Relaxed structures from a DFT study of C on Si's site near the interface of SiO2 on the polar faces of 4H-SiC

They can include metastable forms and reference structures, such as a clean host or a free molecule. Learned potentials proposed many of the starting structures, and made any amorphous part.

A periodic cell (C92H8O63Si119, charge -1, net moment 1 μB), relaxed in r2SCAN:
282
Lattice="11.0972 0 0 -0.4268 11.089 0 -0.8096 0.6209 25.9901" pbc="T T T"
C 4.061 4.63 0.462
C 4.932 1.631 0.641
C 3.17 7.628 0.584
C 7.955 1.043 0.742
C 0.98 5.303 0.71
C 6.171 6.864 0.652
C 8.277 9.028 0.692
C 2.317 10.559 0.747
C 10.849 0.115 0.759
C 1.884 2.383 0.752
C 10.011 3.058 0.787
C 7.027 3.897 0.768
C 9.19 6.07 0.812
C 0.185 8.29 0.792
C 5.3 9.805 0.772
Si 2.775 5.857 1.141
Si 3.626 2.901 1.224
Si 6.59 2.186 1.349
Si 5.721 5.148 1.265
Si 7.854 7.32 1.341
Si 4.875 8.057 1.303
Si 1.902 8.813 1.329
Si 7.024 10.314 1.27
Si 1.461 0.662 1.375
Si 0.611 3.588 1.38
Si 8.727 4.326 1.39
Si -0.211 6.584 1.429
Si 9.984 9.499 1.373
Si 4.036 11.031 1.357
Si 9.629 1.369 1.496
C 2.942 5.894 3.091
C 6.573 2.189 3.234
C 3.62 2.888 3.154
C 5.582 5.248 3.154
C 7.885 7.318 3.224
C 4.832 7.871 3.177
C 1.909 8.8 3.219
C 7.005 10.29 3.188
C 4.042 10.991 3.236
C 1.47 0.667 3.254
C 9.596 1.393 3.329
C 0.64 3.64 3.256
C 8.698 4.375 3.26
C 4.447 6.336 3.304
C -0.173 6.565 3.28
C 10.001 9.519 3.252
Si 5.275 3.456 3.844
Si 2.397 4.167 3.822
Si 6.549 8.507 3.837
Si 6.159 0.435 3.857
Si 3.193 1.16 3.853
Si 0.221 1.908 3.915
Si 8.284 2.646 3.888
Si 10.439 4.855 3.887
Si 7.366 5.625 3.856
Si 1.576 7.06 3.852
Si 9.601 7.796 3.883
Si 3.621 9.225 3.864
Si 0.625 10.021 3.876
Si 8.714 10.74 3.895
C 5.31 3.394 5.745
C 2.351 4.133 5.735
C 7.432 5.599 5.748
C 1.505 7.069 5.749
C 6.584 8.558 5.737
C 6.17 0.421 5.751
C 3.189 1.171 5.757
C 0.204 1.901 5.79
C 8.295 2.635 5.768
C 10.441 4.851 5.767
C 9.588 7.803 5.767
C 3.614 9.292 5.76
C 0.625 10.027 5.772
C 8.723 10.753 5.776
C 4.46 6.348 5.875
Si 1.485 0.669 6.397
Si 9.578 1.398 6.379
Si 6.578 2.148 6.372
Si 3.616 2.901 6.382
Si 0.65 3.638 6.374
Si 8.719 4.369 6.368
Si 5.697 5.146 6.372
Si 2.812 5.859 6.388
Si -0.204 6.578 6.367
Si 7.858 7.325 6.36
Si 4.876 8.021 6.381
Si 1.917 8.79 6.387
Si 10.012 9.529 6.393
Si 7.008 10.269 6.387
Si 4.038 11.015 6.383
C 7.862 7.334 8.243
C 1.481 0.672 8.293
C 9.578 1.393 8.257
C 6.583 2.129 8.263
C 3.615 2.889 8.29
C 0.645 3.63 8.261
C 8.732 4.359 8.253
C 5.741 5.101 8.278
C 2.745 5.839 8.311
C -0.213 6.582 8.251
C 4.892 8.083 8.3
C 1.909 8.797 8.285
C 10.012 9.536 8.284
C 7.015 10.282 8.288
C 4.037 11.023 8.289
Si 10.04 3.11 8.849
Si 9.162 6.116 8.829
Si 7.874 0.919 8.912
Si 4.883 1.655 8.937
Si 1.912 2.405 8.923
Si 6.994 3.859 8.852
Si 4.036 4.616 8.924
Si 1.053 5.348 8.921
Si 6.159 6.831 8.896
Si 3.194 7.563 8.923
Si 0.201 8.3 8.902
Si 8.295 9.046 8.903
Si 5.31 9.787 8.933
Si 2.334 10.523 8.915
Si -0.663 11.267 8.906
C 10.051 3.096 10.717
C 6.99 3.844 10.708
C 9.161 6.12 10.685
C 7.879 0.923 10.832
C 1.907 2.411 10.837
C 4.038 4.61 10.841
C 1.045 5.343 10.838
C 6.167 6.831 10.803
C 3.192 7.57 10.838
C 0.193 8.296 10.8
C 8.296 9.047 10.806
C 5.312 9.792 10.844
C 2.328 10.526 10.811
C -0.667 11.275 10.805
C 4.881 1.653 10.876
Si 8.734 4.355 11.115
Si 1.473 0.677 11.415
Si 5.772 5.092 11.4
Si -0.26 6.562 11.408
Si 7.881 7.301 11.398
Si 1.897 8.8 11.427
Si 10.013 9.544 11.403
Si 7.021 10.282 11.449
Si 9.587 1.427 11.455
Si 6.607 2.163 11.459
Si 3.602 2.903 11.505
Si 0.602 3.623 11.464
Si 2.763 5.845 11.463
Si 4.902 8.063 11.472
Si 4.022 11.002 11.486
C 8.742 4.341 12.842
C 1.476 0.678 13.279
C 5.816 5.081 13.289
C -0.286 6.537 13.317
C 7.901 7.273 13.302
C 1.877 8.799 13.307
C 10.015 9.561 13.279
C 7.022 10.281 13.344
C 9.584 1.454 13.443
C 6.62 2.175 13.4
C 0.564 3.626 13.425
C 2.782 5.86 13.376
C 4.918 8.056 13.424
C 4.018 10.982 13.414
C 3.582 2.92 13.475
Si 7.637 5.44 13.815
Si 8.356 2.88 13.896
Si 10.197 4.795 13.869
Si 4.553 6.299 13.937
Si 1.42 7.074 13.91
Si 9.596 7.818 13.864
Si 0.617 10.046 13.898
Si 8.729 10.78 13.943
Si 6.168 0.427 13.974
Si 3.162 1.148 13.973
Si 0.224 1.875 14.004
Si 5.347 3.412 13.975
Si 6.661 8.528 13.978
Si 3.555 9.218 14.043
Si 2.247 4.195 14.051
C 8.72 4.407 15.167
H 1.26 7.151 15.358
O 9.538 7.953 15.499
O 0.67 10.213 15.549
O 6.051 0.424 15.594
O 2.957 1.03 15.609
O 5.503 3.619 15.614
O 4.783 6.162 15.573
O 6.986 8.569 15.616
O 8.734 10.526 15.58
O 0.426 1.66 15.671
O 1.995 4.475 15.673
O 3.323 8.945 15.666
Si 8.485 9.015 16.145
Si 1.531 0.547 16.232
H 8.699 4.448 16.253
Si 5.179 4.91 16.535
H 10.39 1.737 17.091
Si 2.394 5.128 17.107
O 2.435 6.745 17.115
Si 3.074 8.241 17.119
Si 6.213 0.744 17.151
O 7.439 1.783 17.319
O 3.875 4.568 17.431
O 6.269 5.276 17.668
O 8.748 8.964 17.715
O 4.877 1.453 17.753
O 4.538 8.171 17.793
O 1.224 11.504 17.836
O 6.072 10.406 17.881
O 10.007 1.526 17.956
O 2.09 9.102 18.078
O 1.487 4.571 18.328
Si 8.597 2.151 18.384
O 8.716 3.773 18.517
Si 5.569 9.062 18.643
O 8.941 6.48 18.701
Si 8.383 7.987 18.945
Si 1.473 10.323 18.946
O 6.771 8.063 19.055
Si 4.547 2.209 19.151
O 2.983 2.591 19.281
Si 5.875 5.034 19.262
O 5.479 3.479 19.426
Si 8.696 5.074 19.485
O 0.053 10.014 19.643
Si 1.871 3.694 19.651
H 4.828 5.931 19.739
O 8.147 1.452 19.775
O 4.835 9.544 19.985
O 7.223 5.225 20.142
O 0.517 2.987 20.194
O 2.493 10.665 20.181
O 4.959 1.155 20.296
O 9.04 8.583 20.281
O 9.798 4.865 20.64
Si 4.048 10.758 20.681
Si 10.084 9.692 20.815
O 2.426 4.647 20.867
Si 8.657 1.165 21.277
Si -0.523 3.598 21.294
O 9.245 10.987 21.301
O 9.512 2.474 21.724
O 1.037 6.692 21.732
O -0.232 9.027 22.067
O 7.339 0.927 22.204
Si 1.647 5.248 22.165
O 4.518 10.658 22.227
O 0.408 4.214 22.489
Si 0.191 7.634 22.746
Si 5.617 11.519 23.073
O 9.96 6.797 23.191
O 2.538 5.511 23.483
O 5.213 1.567 23.825
O 1.154 7.915 24.017
O 8.827 4.465 24.096
O 4.118 3.698 24.2
O 3.944 8.197 24.233
O 6.689 8.255 24.242
O 9.759 2.042 24.316
O 5.08 5.998 24.267
O 2.376 10.125 24.305
O 8.709 10.387 24.323
O 6.163 10.655 24.307
O -0.004 11.253 24.324
O 2.62 1.591 24.359
Si 9.589 5.881 24.469
Si 3.687 5.175 24.586
Si 2.448 8.569 24.74
Si 4.074 2.209 24.751
Si 5.33 7.519 24.786
Si 7.321 9.672 24.832
Si 1.497 11.325 24.898
Si 9.63 11.636 24.889
Si 8.793 3.13 25.053
O 7.441 2.146 25.327
O -0.088 5.666 25.265
O 8.554 6.772 25.35
H 0.989 3.015 25.648
H 6.251 4.506 25.663
H -0.648 8.865 25.687
H 4.458 10.435 25.669

A periodic cell (C92H8O63Si119, charge +1, net moment 1 μB), relaxed in r2SCAN:
282
Lattice="11.0972 0 0 -0.4268 11.089 0 -0.8096 0.6209 25.9901" pbc="T T T"
C 4.037 4.631 0.515
C 3.151 7.607 0.635
C 4.913 1.611 0.657
C 0.918 5.283 0.676
C 6.145 6.861 0.702
C 8.258 9.03 0.707
C 10.828 0.114 0.761
C 7.919 1.043 0.75
C 1.863 2.377 0.754
C 9.966 3.049 0.78
C 9.154 6.064 0.804
C 0.166 8.288 0.798
C 2.299 10.55 0.756
C 6.966 3.916 0.863
C 5.273 9.757 0.855
Si 2.701 5.833 1.123
Si 3.608 2.885 1.229
Si 7.841 7.325 1.344
Si 1.881 8.81 1.337
Si 7.007 10.311 1.276
Si 1.441 0.655 1.372
Si 6.557 2.179 1.373
Si 0.568 3.568 1.361
Si 8.701 4.322 1.393
Si 5.671 5.182 1.35
Si -0.25 6.581 1.41
Si 4.853 8.007 1.385
Si 9.969 9.502 1.371
Si 4.012 11.016 1.372
Si 9.603 1.361 1.488
C 2.524 5.764 3.013
C 3.614 2.887 3.159
C 0.581 3.591 3.244
C 7.879 7.328 3.233
C 1.907 8.794 3.227
C 7.009 10.309 3.2
C 1.462 0.664 3.255
C 9.575 1.385 3.326
C 6.556 2.189 3.259
C 8.7 4.363 3.267
C 5.579 5.3 3.314
C -0.243 6.566 3.269
C 4.86 7.841 3.33
C 9.998 9.524 3.255
C 4.034 10.983 3.255
Si 2.316 4.09 3.803
Si 1.48 7.076 3.835
Si 6.151 0.438 3.877
Si 3.183 1.153 3.862
Si 0.192 1.882 3.915
Si 8.278 2.634 3.899
Si 5.265 3.434 3.887
Si 10.431 4.844 3.888
Si 7.456 5.63 3.888
Si 9.588 7.814 3.886
Si 6.623 8.567 3.868
Si 3.603 9.244 3.905
Si 0.62 10.026 3.88
Si 8.72 10.748 3.904
C 4.849 6.463 4.003
C 4.569 6.378 5.511
C 2.361 4.125 5.707
C 1.514 7.077 5.722
C 6.618 8.579 5.745
C 6.173 0.419 5.762
C 3.189 1.172 5.76
C 0.208 1.9 5.788
C 8.301 2.634 5.774
C 5.315 3.379 5.763
C 10.456 4.851 5.762
C 7.471 5.602 5.756
C 9.601 7.809 5.765
C 3.611 9.307 5.777
C 0.63 10.03 5.771
C 8.735 10.76 5.78
Si 5.761 5.099 6.347
Si 2.794 5.848 6.3
Si 1.486 0.67 6.408
Si 9.589 1.4 6.393
Si 6.595 2.136 6.391
Si 3.615 2.889 6.396
Si 0.651 3.631 6.377
Si 8.749 4.357 6.382
Si -0.2 6.577 6.37
Si 7.887 7.334 6.383
Si 4.907 8.094 6.358
Si 1.911 8.801 6.398
Si 10.021 9.536 6.405
Si 7.031 10.293 6.409
Si 4.042 11.034 6.403
C 0.661 3.634 8.249
C 8.747 4.363 8.249
C 5.735 5.127 8.222
C 2.804 5.854 8.216
C -0.194 6.588 8.239
C 7.881 7.339 8.245
C 4.902 8.059 8.245
C 1.489 0.674 8.292
C 9.589 1.398 8.26
C 6.592 2.132 8.265
C 3.623 2.889 8.284
C 1.917 8.8 8.278
C 10.023 9.54 8.283
C 7.028 10.287 8.291
C 4.044 11.025 8.29
Si 7.006 3.865 8.837
Si 9.182 6.118 8.835
Si 7.888 0.926 8.929
Si 4.893 1.657 8.95
Si 1.921 2.405 8.931
Si 10.055 3.112 8.858
Si 4.049 4.613 8.909
Si 1.08 5.354 8.889
Si 6.181 6.838 8.892
Si 3.204 7.571 8.907
Si 0.21 8.307 8.909
Si 8.311 9.055 8.916
Si 5.321 9.79 8.923
Si 2.341 10.528 8.924
Si -0.653 11.272 8.918
C 10.065 3.102 10.714
C 6.995 3.858 10.685
C 9.178 6.125 10.678
C 7.89 0.93 10.832
C 1.919 2.414 10.831
C 4.051 4.616 10.814
C 1.074 5.351 10.803
C 6.179 6.835 10.783
C 3.207 7.571 10.812
C 0.206 8.301 10.793
C 8.308 9.051 10.804
C 5.321 9.786 10.824
C 2.338 10.528 10.806
C -0.657 11.28 10.804
C 4.891 1.655 10.87
Si 8.745 4.361 11.111
Si 1.483 0.68 11.42
Si 5.782 5.099 11.396
Si -0.24 6.566 11.401
Si 7.896 7.304 11.399
Si 1.909 8.803 11.425
Si 10.026 9.549 11.409
Si 9.6 1.432 11.466
Si 6.617 2.171 11.46
Si 3.612 2.907 11.506
Si 0.619 3.629 11.46
Si 2.78 5.849 11.458
Si 4.914 8.064 11.47
Si 7.032 10.285 11.452
Si 4.032 11.002 11.487
C 8.748 4.342 12.834
C 1.488 0.682 13.273
C 5.826 5.084 13.274
C -0.272 6.536 13.301
C 7.912 7.274 13.291
C 1.89 8.799 13.297
C 10.029 9.563 13.275
C 7.031 10.284 13.337
C 9.596 1.457 13.44
C 6.63 2.181 13.389
C 0.577 3.632 13.412
C 2.795 5.862 13.362
C 4.93 8.057 13.41
C 4.03 10.983 13.405
C 3.594 2.926 13.465
Si 7.647 5.442 13.81
Si 8.366 2.883 13.895
Si 10.206 4.797 13.861
Si 4.565 6.302 13.934
Si 1.433 7.076 13.905
Si 9.609 7.818 13.859
Si 0.631 10.05 13.898
Si 8.741 10.781 13.944
Si 6.178 0.432 13.976
Si 3.175 1.151 13.972
Si 0.238 1.879 14.005
Si 5.358 3.417 13.972
Si 6.674 8.53 13.976
Si 3.567 9.218 14.044
Si 2.257 4.2 14.053
C 8.73 4.412 15.159
H 1.271 7.149 15.352
O 9.55 7.949 15.488
O 0.686 10.218 15.542
O 6.057 0.441 15.589
O 2.97 1.034 15.603
O 5.522 3.626 15.602
O 4.801 6.164 15.561
O 7.001 8.566 15.607
O 8.745 10.523 15.575
O 0.442 1.666 15.665
O 2 4.484 15.668
O 3.337 8.94 15.658
Si 8.499 9.011 16.146
Si 1.544 0.551 16.235
H 8.712 4.453 16.245
Si 5.194 4.914 16.533
H 10.403 1.744 17.123
Si 2.405 5.13 17.111
O 2.449 6.746 17.101
Si 3.086 8.243 17.122
Si 6.226 0.742 17.155
O 7.449 1.783 17.319
O 3.887 4.563 17.416
O 6.284 5.282 17.662
O 8.771 8.957 17.712
O 4.888 1.435 17.769
O 4.549 8.174 17.793
O 1.234 11.508 17.836
O 6.097 10.395 17.859
O 10.011 1.511 17.976
O 2.094 9.105 18.068
O 1.509 4.577 18.34
Si 8.601 2.146 18.395
O 8.729 3.768 18.522
Si 5.593 9.06 18.636
O 8.964 6.475 18.699
Si 8.404 7.98 18.944
Si 1.485 10.324 18.946
O 6.792 8.058 19.047
Si 4.566 2.208 19.164
O 3.005 2.602 19.298
Si 5.892 5.034 19.259
O 5.506 3.475 19.415
Si 8.71 5.072 19.486
Si 1.888 3.699 19.665
H 4.836 5.923 19.732
O 0.071 10.02 19.658
O 8.141 1.449 19.786
O 4.872 9.557 19.981
O 7.237 5.231 20.141
O 0.533 2.988 20.206
O 2.515 10.66 20.173
O 4.973 1.163 20.322
O 9.062 8.576 20.282
O 9.806 4.862 20.649
Si 4.067 10.756 20.675
Si -1.003 9.692 20.819
O 2.428 4.65 20.897
Si 8.661 1.158 21.282
Si -0.518 3.591 21.296
O 9.245 10.978 21.315
O 9.52 2.465 21.734
O 1.043 6.696 21.778
O -0.229 9.034 22.088
O 7.351 0.916 22.232
Si 1.638 5.24 22.188
O 4.522 10.639 22.232
O 0.397 4.21 22.509
Si 0.174 7.638 22.764
Si 5.611 11.512 23.069
O 9.928 6.806 23.191
O 2.517 5.498 23.531
O 5.194 1.562 23.816
O 8.76 4.463 24.092
O 1.11 7.904 24.076
O 9.701 2.032 24.325
O 4.117 3.696 24.259
O 5.075 5.987 24.324
O 3.914 8.174 24.275
O 6.656 8.253 24.287
O 2.363 10.11 24.338
O 8.69 10.373 24.34
O 6.132 10.666 24.342
O -0.023 11.26 24.335
O 2.605 1.585 24.376
Si 9.537 5.874 24.442
Si 3.674 5.172 24.613
Si 4.067 2.191 24.752
Si 5.303 7.513 24.819
Si 2.419 8.554 24.767
Si 7.294 9.678 24.84
Si 1.479 11.32 24.9
Si 9.605 11.633 24.883
Si 8.734 3.128 25.04
O 7.37 2.167 25.342
O -0.15 5.627 25.254
O 8.519 6.768 25.348
H 0.982 3.006 25.647
H -0.656 8.871 25.692
H 6.14 4.572 25.756
H 4.42 10.321 25.751

A periodic cell (C92H8O63Si119, charge +1, net moment 1 μB), relaxed in r2SCAN:
282
Lattice="11.0972 0 0 -0.4268 11.089 0 -0.8096 0.6209 25.9901" pbc="T T T"
C 4.059 4.627 0.471
C 4.929 1.623 0.638
C 3.168 7.625 0.593
C 7.951 1.045 0.734
C 1.878 2.381 0.744
C 0.974 5.302 0.726
C 6.165 6.862 0.669
C 8.275 9.028 0.688
C 2.314 10.559 0.741
C 10.845 0.114 0.752
C 10.006 3.057 0.785
C 7.017 3.899 0.8
C 9.19 6.068 0.805
C 0.182 8.29 0.784
C 5.298 9.794 0.801
Si 2.776 5.857 1.11
Si 3.62 2.884 1.212
Si 5.713 5.148 1.245
Si 6.583 2.175 1.347
Si 7.864 7.324 1.331
Si 4.869 8.05 1.287
Si 1.89 8.822 1.319
Si 7.031 10.315 1.263
Si 1.453 0.659 1.365
Si 0.604 3.58 1.374
Si 8.733 4.325 1.387
Si -0.217 6.589 1.425
Si 9.982 9.502 1.363
Si 4.026 11.03 1.353
Si 9.627 1.366 1.487
C 3.615 2.874 3.145
C 2.977 5.903 3.148
C 1.465 0.667 3.247
C 6.57 2.186 3.232
C 5.554 5.274 3.206
C 7.898 7.321 3.217
C 4.822 7.824 3.228
C 1.9 8.807 3.212
C 10 9.522 3.246
C 7.004 10.288 3.184
C 4.04 10.984 3.233
C 9.593 1.393 3.323
C 0.641 3.64 3.251
C 8.699 4.377 3.257
C -0.166 6.566 3.276
C 4.452 6.333 3.37
Si 5.262 3.423 3.839
Si 2.393 4.135 3.82
Si 6.583 8.512 3.833
Si 6.158 0.431 3.859
Si 3.183 1.149 3.853
Si 0.216 1.905 3.913
Si 8.286 2.643 3.887
Si 10.443 4.856 3.887
Si 7.398 5.638 3.852
Si 1.561 7.085 3.851
Si 9.612 7.804 3.882
Si 3.594 9.239 3.861
Si 0.614 10.03 3.874
Si 8.717 10.743 3.894
C 6.169 0.419 5.746
C 5.31 3.388 5.734
C 2.348 4.129 5.726
C 7.437 5.598 5.736
C 1.502 7.072 5.741
C 6.587 8.562 5.726
C 3.186 1.171 5.751
C 0.203 1.899 5.785
C 8.296 2.633 5.762
C 10.443 4.851 5.761
C 9.588 7.805 5.761
C 3.612 9.295 5.75
C 0.625 10.027 5.766
C 8.725 10.753 5.771
C 4.462 6.346 5.95
Si 1.482 0.668 6.403
Si 9.58 1.396 6.384
Si 6.587 2.138 6.375
Si 3.613 2.893 6.389
Si 0.639 3.629 6.378
Si 8.73 4.36 6.369
Si 5.749 5.096 6.379
Si 2.744 5.837 6.403
Si -0.215 6.578 6.371
Si 7.866 7.328 6.365
Si 4.893 8.089 6.396
Si 1.91 8.797 6.394
Si 10.012 9.532 6.399
Si 7.017 10.281 6.392
Si 4.038 11.027 6.388
C 8.732 4.361 8.243
C -0.211 6.584 8.244
C 7.862 7.335 8.236
C 1.48 0.672 8.288
C 9.578 1.394 8.253
C 6.581 2.129 8.255
C 3.614 2.888 8.283
C 0.645 3.631 8.254
C 5.732 5.11 8.263
C 2.753 5.842 8.3
C 4.89 8.074 8.288
C 1.909 8.799 8.279
C 10.012 9.537 8.279
C 7.015 10.281 8.281
C 4.035 11.022 8.282
Si 7 3.854 8.85
Si 9.163 6.117 8.832
Si 7.876 0.92 8.918
Si 4.883 1.654 8.944
Si 1.909 2.403 8.929
Si 10.04 3.108 8.854
Si 4.033 4.608 8.931
Si 1.045 5.346 8.925
Si 6.168 6.835 8.903
Si 3.188 7.57 8.931
Si 0.198 8.303 8.908
Si 8.298 9.05 8.909
Si 5.312 9.795 8.936
Si 2.332 10.526 8.921
Si -0.664 11.269 8.913
C 10.051 3.098 10.713
C 6.986 3.85 10.697
C 9.162 6.123 10.679
C 7.878 0.925 10.827
C 1.907 2.412 10.832
C 4.038 4.612 10.832
C 1.048 5.345 10.829
C 6.167 6.833 10.795
C 3.192 7.571 10.831
C 0.193 8.298 10.795
C 8.295 9.048 10.801
C 5.31 9.789 10.834
C 2.327 10.527 10.806
C -0.668 11.277 10.801
C 4.88 1.653 10.869
Si 8.734 4.358 11.116
Si 1.471 0.678 11.419
Si 5.772 5.095 11.405
Si -0.259 6.565 11.412
Si 7.883 7.303 11.403
Si 1.895 8.803 11.432
Si 10.013 9.546 11.408
Si 9.587 1.428 11.463
Si 6.605 2.164 11.463
Si 3.6 2.903 11.511
Si 0.602 3.623 11.468
Si 2.763 5.846 11.469
Si 4.902 8.064 11.479
Si 7.022 10.283 11.453
Si 4.02 11.002 11.491
C 8.738 4.341 12.838
C 1.476 0.68 13.274
C 5.814 5.082 13.282
C -0.287 6.537 13.311
C 7.9 7.274 13.297
C 1.876 8.799 13.303
C 10.015 9.561 13.276
C 7.021 10.282 13.339
C 9.583 1.455 13.438
C 6.618 2.177 13.393
C 0.564 3.627 13.418
C 2.782 5.861 13.371
C 4.918 8.057 13.418
C 4.018 10.982 13.408
C 3.582 2.922 13.469
Si 7.635 5.44 13.815
Si 8.354 2.881 13.897
Si 10.195 4.795 13.868
Si 4.553 6.3 13.94
Si 1.419 7.076 13.912
Si 9.595 7.819 13.866
Si 0.617 10.048 13.9
Si 8.729 10.781 13.945
Si 6.167 0.428 13.977
Si 3.162 1.149 13.974
Si 0.225 1.876 14.006
Si 5.346 3.413 13.977
Si 6.661 8.53 13.98
Si 3.554 9.217 14.046
Si 2.245 4.196 14.055
C 8.718 4.408 15.163
H 1.257 7.151 15.358
O 9.537 7.954 15.495
O 0.671 10.217 15.545
O 6.049 0.431 15.591
O 2.958 1.031 15.605
O 5.507 3.622 15.608
O 4.788 6.162 15.568
O 6.988 8.569 15.611
O 8.733 10.526 15.577
O 0.429 1.663 15.665
O 1.989 4.479 15.669
O 3.323 8.939 15.661
Si 8.486 9.016 16.149
Si 1.532 0.55 16.235
H 8.699 4.449 16.249
Si 5.18 4.91 16.538
H 10.396 1.747 17.11
Si 2.392 5.128 17.109
O 2.435 6.744 17.107
Si 3.075 8.24 17.122
Si 6.217 0.742 17.154
O 7.442 1.783 17.315
O 3.872 4.563 17.422
O 6.271 5.277 17.666
O 8.753 8.965 17.716
O 4.881 1.444 17.761
O 4.54 8.17 17.79
O 1.226 11.509 17.835
O 6.082 10.398 17.869
O 10.006 1.519 17.966
O 2.088 9.104 18.071
O 1.487 4.568 18.329
Si 8.596 2.152 18.385
O 8.72 3.774 18.514
Si 5.577 9.059 18.638
O 8.948 6.481 18.699
Si 8.387 7.985 18.945
Si 1.475 10.324 18.943
O 6.776 8.059 19.052
Si 4.552 2.208 19.157
O 2.986 2.587 19.283
Si 5.879 5.035 19.263
O 5.482 3.479 19.425
Si 8.698 5.075 19.481
Si 1.873 3.687 19.649
O 0.055 10.018 19.64
H 4.829 5.931 19.738
O 8.14 1.458 19.779
O 4.847 9.549 19.981
O 7.227 5.226 20.142
O 0.52 2.984 20.202
O 2.496 10.661 20.178
O 4.96 1.159 20.311
O 9.043 8.583 20.284
O 9.799 4.867 20.641
Si 4.05 10.756 20.671
Si 10.084 9.698 20.806
O 2.429 4.642 20.87
Si 8.659 1.167 21.273
Si -0.526 3.598 21.29
O 9.246 10.989 21.307
O 9.511 2.475 21.735
O 1.054 6.703 21.735
O -0.229 9.04 22.069
O 7.348 0.92 22.218
Si 1.642 5.247 22.153
O 4.514 10.646 22.226
O 0.4 4.225 22.494
Si 0.197 7.646 22.73
Si 5.616 11.508 23.058
O 9.977 6.802 23.196
O 2.532 5.509 23.488
O 5.213 1.552 23.829
O 1.151 7.922 24.023
O 8.835 4.475 24.108
O 4.134 3.697 24.218
O 3.946 8.192 24.25
O 9.758 2.043 24.32
O 5.086 5.992 24.29
O 6.696 8.242 24.261
O 2.395 10.133 24.32
O 8.706 10.385 24.322
O 6.146 10.646 24.314
O -0.005 11.244 24.322
O 2.611 1.601 24.362
Si 9.609 5.886 24.463
Si 3.684 5.172 24.567
Si 4.075 2.199 24.737
Si 2.445 8.573 24.726
Si 5.333 7.518 24.782
Si 7.318 9.675 24.82
Si 1.495 11.33 24.885
Si 9.628 11.634 24.874
Si 8.79 3.132 25.042
O 7.43 2.159 25.327
O -0.069 5.672 25.282
O 8.578 6.781 25.353
H 0.982 3.013 25.639
H 6.218 4.529 25.693
H -0.652 8.864 25.679
H 4.452 10.39 25.696
